Relaxed point defects in Cs2Mo3O10 (C2/c)

Each is one defect in a periodic cell, named by the atoms that it adds and removes. Nearby atoms may have rearranged, and its site needn't be the most stable one. Unless it was free, the lattice is the bulk crystal's, which may come from another functional.

One O vacancy (Cs12Mo18O59), relaxed in r2SCAN:
89
Lattice="6.0562 4.2663 9.4701 4.8366 -4.2663 18.898 20.6075 4.2663 9.5544" pbc="T T T"
Cs 4.35 0.595 3.133
O 5.857 0.864 5.831
O 8.149 2.465 6.438
Mo 6.387 1.932 7.062
O 4.618 2.451 7.678
Cs 3.668 -0.692 7.871
Cs 11.018 3.463 7.859
O 6.924 0.861 8.287
O 6.547 3.641 8.501
O 8.81 3.683 10.126
O 12.561 3.152 10.484
O 5.185 -0.927 10.565
Cs 8.468 0.592 10.944
Cs 15.722 4.914 11.014
Mo 13.102 2.199 11.802
O 11.321 1.708 12.439
O 6.202 -0.917 13.041
O 13.592 3.366 12.961
O 13.254 0.581 13.326
O 7.837 2.457 13.257
O 17.26 3.627 13.346
O 20.499 4.62 13.252
O 10.101 -0.625 13.393
Mo 11.271 0.521 13.933
Mo 18.575 4.642 13.855
Mo 21.608 3.542 14.41
O 19.552 3.07 14.822
O 22.747 4.774 14.821
O 10.54 1.518 15.12
O 18.186 5.564 15.253
Cs 7.934 -0.689 15.624
Cs 15.149 3.572 15.68
O 21.58 2.635 16.078
Mo 19.715 2.174 16.558
O 17.854 2.641 17.052
O 7.043 -2.68 17.884
O 21.309 5.485 17.884
O 12.583 -0.621 18.014
O 14.278 1.576 17.961
O 9.384 0.495 18.14
O 19.884 3.04 18.315
O 16.718 4.792 18.308
Mo 10.614 -0.6 18.653
Mo 17.833 3.54 18.722
Mo 25.2 7.927 18.724
Mo 6.376 -3.727 19.065
Mo 13.596 0.557 19.155
Mo 20.886 4.581 19.282
O 14.809 -0.548 19.686
O 9.946 -1.629 19.849
O 11.629 0.578 19.791
O 17.026 2.466 19.782
O 22.186 3.558 19.801
O 18.959 4.592 19.889
O 24.565 6.895 19.935
O 13.543 1.762 20.655
O 20.91 5.897 20.681
Mo 11.774 2.272 21.264
O 10.018 1.711 21.867
Cs 16.403 0.58 22.13
Cs 23.689 4.911 22.148
O 13.708 -1.603 22.659
O 11.961 0.558 22.707
O 20.953 2.608 22.719
O 8.769 -0.566 22.905
Mo 10.003 0.536 23.391
Mo 13.007 -0.586 23.847
Mo 20.32 3.648 23.923
O 14.216 0.526 24.368
O 21.568 4.729 24.429
O 11.049 -0.625 24.516
O 18.362 3.646 24.574
O 23.91 1.592 24.659
O 17.966 0.872 24.785
O 20.269 2.456 25.426
Mo 18.49 1.942 26.018
O 25.762 4.744 26.012
O 16.721 2.473 26.621
Cs 23.027 3.548 26.947
O 19.008 0.87 27.251
O 22.732 0.473 27.648
O 25.005 0.597 29.257
O 24.732 3.398 29.581
Cs 27.85 4.845 29.988
O 26.951 1.695 30.141
Mo 25.17 2.222 30.759
O 23.409 1.691 31.339
O 25.721 3.171 32.077
Cs 27.173 3.44 34.735
